Relaxed structures from a DFT study of these cases:
- Cu on Si's site in RuSi (Pm-3m)
- Cu on Ru's site in RuSi (Pm-3m)

They can include metastable forms and reference structures, such as a clean host or a free molecule. Learned potentials proposed many of the starting structures, and made any amorphous part.

A periodic cell (CuRu108Si107), relaxed in r2SCAN:
216
Lattice="8.7415 8.7415 8.7415 -8.7415 8.7415 -8.7415 -8.7415 -8.7415 8.7415" pbc="T T T"
Si -7.285 7.347 -7.285
Ru -5.79 8.704 -5.79
Si -10.196 4.374 -4.373
Si -4.373 4.374 -4.373
Si -7.285 7.283 -4.369
Si -4.377 7.291 -4.377
Si -4.369 10.198 -4.369
Ru -8.741 2.913 -2.914
Ru -5.828 2.913 -2.914
Ru -8.741 5.825 -2.912
Ru -5.828 5.825 -2.912
Ru -2.914 5.828 -2.914
Ru -5.83 8.743 -2.9
Ru -2.912 8.742 -2.912
Ru -2.912 11.655 -2.912
Si -13.111 1.457 -1.458
Si -10.199 1.457 -1.455
Si -7.285 1.457 -1.457
Si -4.371 1.457 -1.455
Si -1.458 1.457 -1.458
Si -10.202 4.368 -1.455
Si -7.285 4.37 -1.457
Si -4.367 4.368 -1.455
Si -1.451 4.364 -1.451
Si -7.285 7.287 -1.457
Si -4.373 7.287 -1.46
Si -1.455 7.281 -1.455
Si -4.373 10.198 -1.457
Si -1.457 10.198 -1.457
Si -1.455 13.116 -1.455
Ru -11.641 0.002 0.002
Ru -8.736 0 0
Ru -5.833 0 0
Ru -2.928 0.002 0.002
Ru -11.641 2.912 0.002
Ru -8.736 2.914 0
Ru -5.833 2.914 0
Ru -2.928 2.912 0.002
Ru -0.038 2.952 -0.038
Ru -8.741 5.828 0.001
Ru -5.828 5.828 0.001
Ru -2.916 5.83 0
Ru 0.002 5.842 0.002
Ru -5.828 8.742 0.005
Ru -2.914 8.742 0.001
Ru 0 8.747 0
Ru -2.914 11.655 0.001
Ru 0 11.65 0
Ru 0.002 14.555 0.002
Si -13.111 -1.458 1.457
Si -10.199 -1.455 1.457
Si -7.285 -1.457 1.457
Si -4.371 -1.455 1.457
Si -1.458 -1.458 1.457
Si -13.175 1.457 1.457
Si -10.204 1.457 1.457
Si -7.285 1.457 1.457
Si -4.365 1.457 1.457
Si -1.394 1.457 1.457
Cu 1.457 1.457 1.457
Si 1.457 4.308 1.457
Si -10.199 4.369 1.457
Si -7.285 4.371 1.457
Si -4.371 4.369 1.457
Si -1.458 4.372 1.457
Si -7.285 7.284 1.457
Si -4.371 7.285 1.457
Si -1.455 7.284 1.457
Si 1.457 7.279 1.457
Si -4.37 10.198 1.457
Si -1.457 10.198 1.457
Si 1.457 10.198 1.457
Si -1.455 13.112 1.457
Si 1.457 13.118 1.457
Ru -8.741 -2.914 2.913
Ru -5.828 -2.914 2.913
Ru -11.641 0.002 2.912
Ru -8.736 0 2.914
Ru -5.833 0 2.914
Ru -2.928 0.002 2.912
Ru -11.641 2.912 2.912
Ru -8.736 2.914 2.914
Ru -5.833 2.914 2.914
Ru -2.928 2.912 2.912
Ru -8.741 5.828 2.913
Ru -5.828 5.828 2.913
Ru -2.916 5.83 2.914
Ru 0.002 5.842 2.912
Ru 2.912 5.842 2.912
Ru -5.828 8.742 2.909
Ru -2.914 8.742 2.913
Ru 0 8.747 2.914
Ru 2.914 8.747 2.914
Ru -2.914 11.655 2.913
Ru 0 11.65 2.914
Ru 2.914 11.65 2.914
Ru 0.002 14.555 2.912
Ru 2.912 14.555 2.912
Ru -0.038 -0.038 2.952
Ru -0.038 2.952 2.952
Ru 2.952 2.952 2.952
Si 1.457 1.457 4.308
Si -10.196 -4.373 4.374
Si -4.373 -4.373 4.374
Si -10.202 -1.455 4.368
Si -7.285 -1.457 4.37
Si -4.367 -1.455 4.368
Si -1.451 -1.451 4.364
Si -10.199 1.457 4.369
Si -7.285 1.457 4.371
Si -4.371 1.457 4.369
Si -1.458 1.457 4.372
Si -10.202 4.368 4.368
Si -7.285 4.37 4.37
Si -4.367 4.368 4.368
Si -1.451 4.364 4.364
Si 1.457 4.372 4.372
Si 4.364 4.364 4.364
Si -7.285 7.287 4.371
Si -4.373 7.287 4.374
Si -1.455 7.281 4.368
Si 1.457 7.284 4.369
Si 4.368 7.281 4.368
Si -4.373 10.198 4.371
Si -1.457 10.198 4.37
Si 1.457 10.198 4.371
Si 4.37 10.198 4.37
Si 1.457 13.112 4.369
Ru -8.741 -2.912 5.825
Ru -5.828 -2.912 5.825
Ru -2.914 -2.914 5.828
Ru -8.741 0.001 5.828
Ru -5.828 0.001 5.828
Ru -2.916 0 5.83
Ru 0.002 0.002 5.842
Ru -8.741 2.913 5.828
Ru -5.828 2.913 5.828
Ru -2.916 2.914 5.83
Ru 0.002 2.912 5.842
Ru 2.912 2.912 5.842
Ru -8.741 5.825 5.825
Ru -5.828 5.825 5.825
Ru -2.914 5.828 5.828
Ru 0 5.83 5.83
Ru 2.914 5.83 5.83
Ru 5.828 5.828 5.828
Ru -5.83 8.743 5.813
Ru -2.912 8.742 5.825
Ru 0.001 8.742 5.828
Ru 2.913 8.742 5.828
Ru 5.825 8.742 5.825
Ru -2.912 11.655 5.825
Ru 5.825 11.655 5.825
Si -7.285 -7.285 7.347
Si -7.285 -4.369 7.283
Si -4.377 -4.377 7.291
Si -7.285 -1.457 7.287
Si -4.373 -1.46 7.287
Si -1.455 -1.455 7.281
Si -7.285 1.457 7.284
Si -4.371 1.457 7.285
Si -1.455 1.457 7.284
Si 1.457 1.457 7.279
Si -7.285 4.371 7.287
Si -4.373 4.374 7.287
Si -1.455 4.368 7.281
Si 1.457 4.369 7.284
Si 4.368 4.368 7.281
Si -7.285 7.283 7.283
Si -4.377 7.291 7.291
Si -1.46 7.287 7.287
Si 1.457 7.285 7.285
Si 4.374 7.287 7.287
Si 7.291 7.291 7.291
Ru -5.79 -5.79 8.704
Ru -5.83 -2.9 8.743
Ru -2.912 -2.912 8.742
Ru -5.828 0.005 8.742
Ru -2.914 0.001 8.742
Ru 0 0 8.747
Ru -5.828 2.909 8.742
Ru -2.914 2.913 8.742
Ru 0 2.914 8.747
Ru 2.914 2.914 8.747
Ru -5.83 5.813 8.743
Ru -2.912 5.825 8.742
Ru 0.001 5.828 8.742
Ru 2.913 5.828 8.742
Ru 5.825 5.825 8.742
Ru -5.79 8.704 8.704
Ru 8.704 8.704 8.704
Si -4.369 -4.369 10.198
Si -4.373 -1.457 10.198
Si -1.457 -1.457 10.198
Si -4.37 1.457 10.198
Si -1.457 1.457 10.198
Si 1.457 1.457 10.198
Si -4.373 4.371 10.198
Si -1.457 4.37 10.198
Si 1.457 4.371 10.198
Si 4.37 4.37 10.198
Ru -2.912 -2.912 11.655
Ru -2.914 0.001 11.655
Ru 0 0 11.65
Ru -2.914 2.913 11.655
Ru 0 2.914 11.65
Ru 2.914 2.914 11.65
Ru -2.912 5.825 11.655
Ru 5.825 5.825 11.655
Si -1.455 -1.455 13.116
Si -1.455 1.457 13.112
Si 1.457 1.457 13.118
Si 1.457 4.369 13.112
Ru 0.002 0.002 14.555
Ru 0.002 2.912 14.555
Ru 2.912 2.912 14.555

A periodic cell (CuRu107Si108), relaxed in r2SCAN:
216
Lattice="8.7415 8.7415 8.7415 -8.7415 8.7415 -8.7415 -8.7415 -8.7415 8.7415" pbc="T T T"
Si -7.297 7.297 -7.297
Ru -8.741 5.829 -5.829
Ru -5.828 5.828 -5.828
Ru -5.829 8.741 -5.829
Si -10.197 4.372 -4.372
Si -7.286 4.372 -4.372
Si -4.371 4.371 -4.371
Si -7.284 7.284 -4.37
Si -4.372 7.286 -4.372
Si -4.372 10.197 -4.372
Ru -11.655 2.914 -2.914
Ru -8.741 2.913 -2.913
Ru -5.828 2.914 -2.914
Ru -2.914 2.914 -2.914
Ru -8.741 5.826 -2.915
Ru -5.828 5.828 -2.913
Ru -2.914 5.828 -2.914
Ru -5.826 8.741 -2.915
Ru -2.913 8.741 -2.913
Ru -2.914 11.655 -2.914
Si -13.112 1.457 -1.457
Si -10.198 1.457 -1.457
Si -7.285 1.457 -1.457
Si -4.371 1.457 -1.457
Si -10.199 4.371 -1.457
Si -7.284 4.371 -1.457
Si -4.369 4.369 -1.456
Si -1.457 4.371 -1.457
Si -7.285 7.285 -1.457
Si -4.371 7.284 -1.457
Si -1.457 7.285 -1.457
Si -4.371 10.199 -1.457
Si -1.457 10.198 -1.457
Si -1.457 13.112 -1.457
Si -1.445 1.445 -1.445
Ru -14.565 0 0
Ru -11.648 0 0
Ru -8.741 0 0
Ru -5.835 0 0
Ru -2.918 0 0
Cu 0 0 0
Ru -11.656 2.915 0
Ru -8.741 2.914 0
Ru -5.827 2.915 0
Ru -2.912 2.912 0
Ru 0 2.918 0
Ru -8.741 5.827 0
Ru -5.828 5.828 0
Ru -2.915 5.827 0
Ru 0 5.835 0
Ru -5.827 8.741 0
Ru -2.914 8.741 0
Ru 0 8.741 0
Ru 0 11.648 0
Ru -2.915 11.656 0
Ru 0 14.565 0
Si -1.445 -1.445 1.445
Si -1.445 1.445 1.445
Si 1.445 1.445 1.445
Si -13.112 -1.457 1.457
Si -10.198 -1.457 1.457
Si -7.285 -1.457 1.457
Si -4.371 -1.457 1.457
Si -13.112 1.457 1.457
Si -10.198 1.457 1.457
Si -7.285 1.457 1.457
Si -4.371 1.457 1.457
Si -10.199 4.371 1.457
Si -7.284 4.371 1.457
Si -4.369 4.369 1.456
Si -1.457 4.371 1.457
Si 1.457 4.371 1.457
Si -7.285 7.285 1.457
Si -4.371 7.284 1.457
Si -1.457 7.285 1.457
Si 1.457 7.285 1.457
Si -4.371 10.199 1.457
Si -1.457 10.198 1.457
Si 1.457 10.198 1.457
Si -1.457 13.112 1.457
Si 1.457 13.112 1.457
Ru -11.655 -2.914 2.914
Ru -8.741 -2.913 2.913
Ru -5.828 -2.914 2.914
Ru -2.914 -2.914 2.914
Ru -11.656 0 2.915
Ru -8.741 0 2.914
Ru -5.827 0 2.915
Ru -2.912 0 2.912
Ru 0 0 2.918
Ru -11.655 2.914 2.914
Ru -8.741 2.913 2.913
Ru -5.828 2.914 2.914
Ru -2.914 2.914 2.914
Ru 0 2.912 2.912
Ru 2.914 2.914 2.914
Ru -8.741 5.826 2.915
Ru -5.828 5.828 2.913
Ru -2.914 5.828 2.914
Ru 0 5.827 2.915
Ru 2.914 5.828 2.914
Ru -5.826 8.741 2.915
Ru -2.913 8.741 2.913
Ru 0 8.741 2.914
Ru 2.913 8.741 2.913
Ru -2.914 11.655 2.914
Ru 0 11.656 2.915
Ru 2.914 11.655 2.914
Si -10.197 -4.372 4.372
Si -7.286 -4.372 4.372
Si -4.371 -4.371 4.371
Si -10.199 -1.457 4.371
Si -7.284 -1.457 4.371
Si -4.369 -1.456 4.369
Si -1.457 -1.457 4.371
Si -10.199 1.457 4.371
Si -7.284 1.457 4.371
Si -4.369 1.456 4.369
Si -1.457 1.457 4.371
Si 1.457 1.457 4.371
Si -10.197 4.372 4.372
Si -7.286 4.372 4.372
Si -4.371 4.371 4.371
Si -1.456 4.369 4.369
Si 1.456 4.369 4.369
Si 4.371 4.371 4.371
Si -7.284 7.284 4.37
Si -4.372 7.286 4.372
Si -1.457 7.284 4.371
Si 1.457 7.284 4.371
Si 4.372 7.286 4.372
Si -4.372 10.197 4.372
Si -1.457 10.199 4.371
Si 1.457 10.199 4.371
Si 4.372 10.197 4.372
Ru -8.741 -5.829 5.829
Ru -5.828 -5.828 5.828
Ru -8.741 -2.915 5.826
Ru -5.828 -2.913 5.828
Ru -2.914 -2.914 5.828
Ru -8.741 0 5.827
Ru -5.828 0 5.828
Ru -2.915 0 5.827
Ru 0 0 5.835
Ru -8.741 2.915 5.826
Ru -5.828 2.913 5.828
Ru -2.914 2.914 5.828
Ru 0 2.915 5.827
Ru 2.914 2.914 5.828
Ru -8.741 5.829 5.829
Ru -5.828 5.828 5.828
Ru -2.913 5.828 5.828
Ru 0 5.828 5.828
Ru 2.913 5.828 5.828
Ru 5.828 5.828 5.828
Ru -5.829 8.741 5.829
Ru -2.915 8.741 5.826
Ru 0 8.741 5.827
Ru 2.915 8.741 5.826
Ru 5.829 8.741 5.829
Si -7.297 -7.297 7.297
Si -7.284 -4.37 7.284
Si -4.372 -4.372 7.286
Si -7.285 -1.457 7.285
Si -4.371 -1.457 7.284
Si -1.457 -1.457 7.285
Si -7.285 1.457 7.285
Si -4.371 1.457 7.284
Si -1.457 1.457 7.285
Si 1.457 1.457 7.285
Si -7.284 4.37 7.284
Si -4.372 4.372 7.286
Si -1.457 4.371 7.284
Si 1.457 4.371 7.284
Si 4.372 4.372 7.286
Si -7.297 7.297 7.297
Si -4.37 7.284 7.284
Si -1.457 7.285 7.285
Si 1.457 7.285 7.285
Si 4.37 7.284 7.284
Si 7.297 7.297 7.297
Ru -5.829 -5.829 8.741
Ru -5.826 -2.915 8.741
Ru -2.913 -2.913 8.741
Ru -5.827 0 8.741
Ru -2.914 0 8.741
Ru 0 0 8.741
Ru -5.826 2.915 8.741
Ru -2.913 2.913 8.741
Ru 0 2.914 8.741
Ru 2.913 2.913 8.741
Ru -5.829 5.829 8.741
Ru -2.915 5.826 8.741
Ru 0 5.827 8.741
Ru 2.915 5.826 8.741
Ru 5.829 5.829 8.741
Si -4.372 -4.372 10.197
Si -4.371 -1.457 10.199
Si -1.457 -1.457 10.198
Si -4.371 1.457 10.199
Si -1.457 1.457 10.198
Si 1.457 1.457 10.198
Si -4.372 4.372 10.197
Si -1.457 4.371 10.199
Si 1.457 4.371 10.199
Si 4.372 4.372 10.197
Ru 0 0 11.648
Ru -2.914 -2.914 11.655
Ru -2.915 0 11.656
Ru -2.914 2.914 11.655
Ru 0 2.915 11.656
Ru 2.914 2.914 11.655
Si -1.457 -1.457 13.112
Si -1.457 1.457 13.112
Si 1.457 1.457 13.112
Ru 0 0 14.565
